Relaxed surfaces of Rh2ZnTe (Fm-3m)

Miller indices refer to the conventional cell with roughly a = 6.2 Å. A slab's termination, or an adsorbate's site, needn't be the most stable one. Unless it was free, the lattice is the bulk crystal's, which may come from another functional.

A (110) slab (14 Rh, 7 Te and 7 Zn atoms), relaxed in r2SCAN+rVV10:
28
Lattice="4.4319 0 0 0 6.2676 0 0 0 27.6357" pbc="T T F"
Te 0 3.134 6.791
Zn 0 0 7.109
Rh 2.216 1.653 7.407
Rh 2.216 4.614 7.407
Te 2.216 0 9.342
Rh 0 1.607 9.402
Zn 2.216 3.134 9.419
Rh 0 4.66 9.402
Rh 2.216 1.561 11.49
Rh 2.216 4.707 11.49
Zn 0 0 11.593
Te 0 3.134 11.626
Te 2.216 0 13.818
Rh 0 1.629 13.818
Zn 2.216 3.134 13.818
Rh 0 4.639 13.818
Zn 0 0 16.043
Te 0 3.134 16.009
Rh 2.216 1.561 16.146
Rh 2.216 4.707 16.146
Rh 0 1.607 18.234
Zn 2.216 3.134 18.216
Rh 0 4.66 18.234
Te 2.216 0 18.294
Rh 2.216 1.653 20.229
Rh 2.216 4.614 20.229
Zn 0 0 20.527
Te 0 3.134 20.845

A (111) slab (16 Rh, 8 Te and 8 Zn atoms), relaxed in r2SCAN+rVV10 with the first 14 atoms held:
32
Lattice="4.4319 0 0 0 7.6763 0 0 0 28.8145" pbc="T T F"
Rh 0 0 11.693
Rh 2.216 3.838 11.693
Zn 0 2.559 12.598
Zn 2.216 6.397 12.598
Rh 2.216 1.279 13.503
Rh 0 5.118 13.503
Te 0 0 14.407
Te 2.216 3.838 14.407
Rh 0 2.559 15.312
Rh 2.216 6.397 15.312
Zn 2.216 1.279 16.217
Zn 0 5.118 16.217
Rh 0 0 17.121
Rh 2.216 3.838 17.121
Te 0 2.654 7.174
Rh 2.216 1.608 8.274
Rh 0 5.165 8.323
Zn 0 0.001 8.556
Zn 2.216 4.118 8.611
Rh 0 2.513 9.976
Rh 2.216 6.458 9.991
Te 2.216 1.288 10.756
Te 0 5.141 10.775
Te 2.216 6.373 18.04
Te 0 2.55 18.059
Rh 2.216 1.325 18.838
Rh 0 5.057 18.823
Zn 0 7.397 20.203
Zn 2.216 3.837 20.258
Rh 0 2.231 20.541
Rh 2.216 6.349 20.492
Te 2.216 1.184 21.64

A (210) slab (32 Rh, 16 Te and 16 Zn atoms), relaxed in r2SCAN+rVV10 with the first 20 atoms held:
64
Lattice="7.6763 0 0 -2.5588 11.4431 0 0 0 25.5519" pbc="T T F"
Te 2.559 2.289 11.374
Zn 3.838 5.149 11.374
Te 5.118 8.01 11.374
Zn -1.279 10.871 11.374
Rh 0 1.716 12.075
Rh 1.279 4.577 12.075
Rh 2.559 7.438 12.075
Rh 3.838 10.299 12.075
Zn 5.118 1.144 12.776
Te 6.397 4.005 12.776
Zn 0 6.866 12.776
Te 1.279 9.727 12.776
Rh 2.559 0.572 13.477
Rh 3.838 3.433 13.477
Rh 5.118 6.294 13.477
Rh -1.279 9.154 13.477
Te 0 0 14.177
Zn 1.279 2.861 14.177
Te 2.559 5.722 14.177
Zn 3.838 8.582 14.177
Zn 5.498 0.967 6.492
Te 0.878 3.137 7.31
Te -0.81 10.852 7.455
Te 4.725 4.846 7.715
Rh 1.694 11.296 8.228
Rh 6.145 2.52 8.285
Rh -0.427 5.156 8.39
Zn -1.557 7.505 8.414
Rh 0.573 8.873 8.371
Zn 3.093 9.069 8.447
Zn 3.621 2.226 8.484
Rh 1.269 1.305 9.312
Rh 2.322 4.188 9.393
Rh 3.933 6.7 9.444
Rh 5.36 9.781 9.411
Te 1.346 6.737 9.489
Te 6.273 0.35 9.769
Zn -0.093 3.464 10.145
Rh 3.774 0.037 10.889
Rh 5.087 2.806 10.873
Rh 6.372 5.761 10.913
Rh -0.038 8.574 10.92
Rh 6.434 2.28 14.664
Rh 0.025 5.131 14.677
Rh 1.277 7.987 14.702
Rh 2.615 10.88 14.667
Te -1.227 7.369 15.521
Zn 0.12 10.257 15.503
Zn 4.948 4.604 15.768
Te 3.874 1.603 16.06
Rh 2.425 3.91 16.059
Rh 3.869 7.01 16.091
Rh 1.125 1.198 16.216
Rh 5.368 9.766 16.205
Zn 6.549 0.35 17.069
Zn 1.533 6.185 17.064
Rh 5.85 2.807 17.204
Rh -0.879 5.524 17.269
Rh 1.707 10.764 17.338
Rh 0.139 8.434 17.412
Te 0.595 3.393 17.882
Te 2.799 8.494 18.032
Zn 5.54 7.513 18.219
Te -0.796 10.842 18.203

A (331) slab (32 Rh, 16 Te and 16 Zn atoms), relaxed in r2SCAN+rVV10 with the first 22 atoms held:
64
Lattice="8.8638 0 0 2.2159 9.6591 0 0 0 25.8432" pbc="T T F"
Rh 2.216 5.592 11.124
Rh 6.648 5.592 11.124
Te 4.432 4.067 11.484
Te 8.864 4.067 11.484
Rh 2.216 2.542 11.843
Rh 6.648 2.542 11.843
Zn 4.432 1.017 12.203
Zn 8.864 1.017 12.203
Rh 4.432 9.151 12.562
Rh 8.864 9.151 12.562
Te 2.216 7.626 12.922
Te 6.648 7.626 12.922
Rh 4.432 6.1 13.281
Rh 8.864 6.1 13.281
Zn 2.216 4.575 13.641
Zn 6.648 4.575 13.641
Rh 4.432 3.05 14
Rh 8.864 3.05 14
Te 2.216 1.525 14.359
Te 6.648 1.525 14.359
Rh 0 0 14.719
Rh 4.432 0 14.719
Te 4.401 3.151 7.053
Zn 8.751 1.894 7.307
Rh 6.274 1.5 7.751
Te 6.636 6.44 7.787
Rh 2.336 1.877 7.947
Zn 6.435 9.615 7.906
Te 1.972 7.102 8.11
Rh 4.566 7.85 8.604
Rh 8.475 8.136 8.588
Zn 6.95 3.64 8.927
Zn 2.211 4.111 8.965
Rh 4.788 4.885 9.045
Rh 8.853 5.387 9.193
Rh 8.869 2.146 9.826
Te 2.073 0.414 9.944
Rh 4.447 2.045 9.872
Te 6.753 0.557 10.009
Rh 2.229 8.419 10.441
Rh 6.55 8.765 10.562
Zn 4.456 6.968 10.819
Zn 8.775 7.183 10.867
Zn 8.953 8.068 14.977
Zn 4.407 8.283 15.024
Rh 2.314 6.487 15.281
Rh 6.635 6.832 15.402
Te 8.758 5.035 15.834
Te 4.575 5.179 15.9
Rh 6.643 3.446 16.017
Rh 2.201 3.547 15.972
Rh 6.658 0.205 16.65
Rh 1.86 0.707 16.798
Zn 4.437 1.481 16.878
Zn 8.562 1.952 16.917
Rh 4.298 7.401 17.239
Rh 9.253 7.115 17.255
Te 6.892 8.149 17.733
Rh 4.312 3.715 17.896
Zn 2.429 5.636 17.938
Rh 9.238 4.092 18.092
Te 2.227 8.811 18.056
Zn 6.76 3.698 18.536
Te 2.247 2.441 18.791
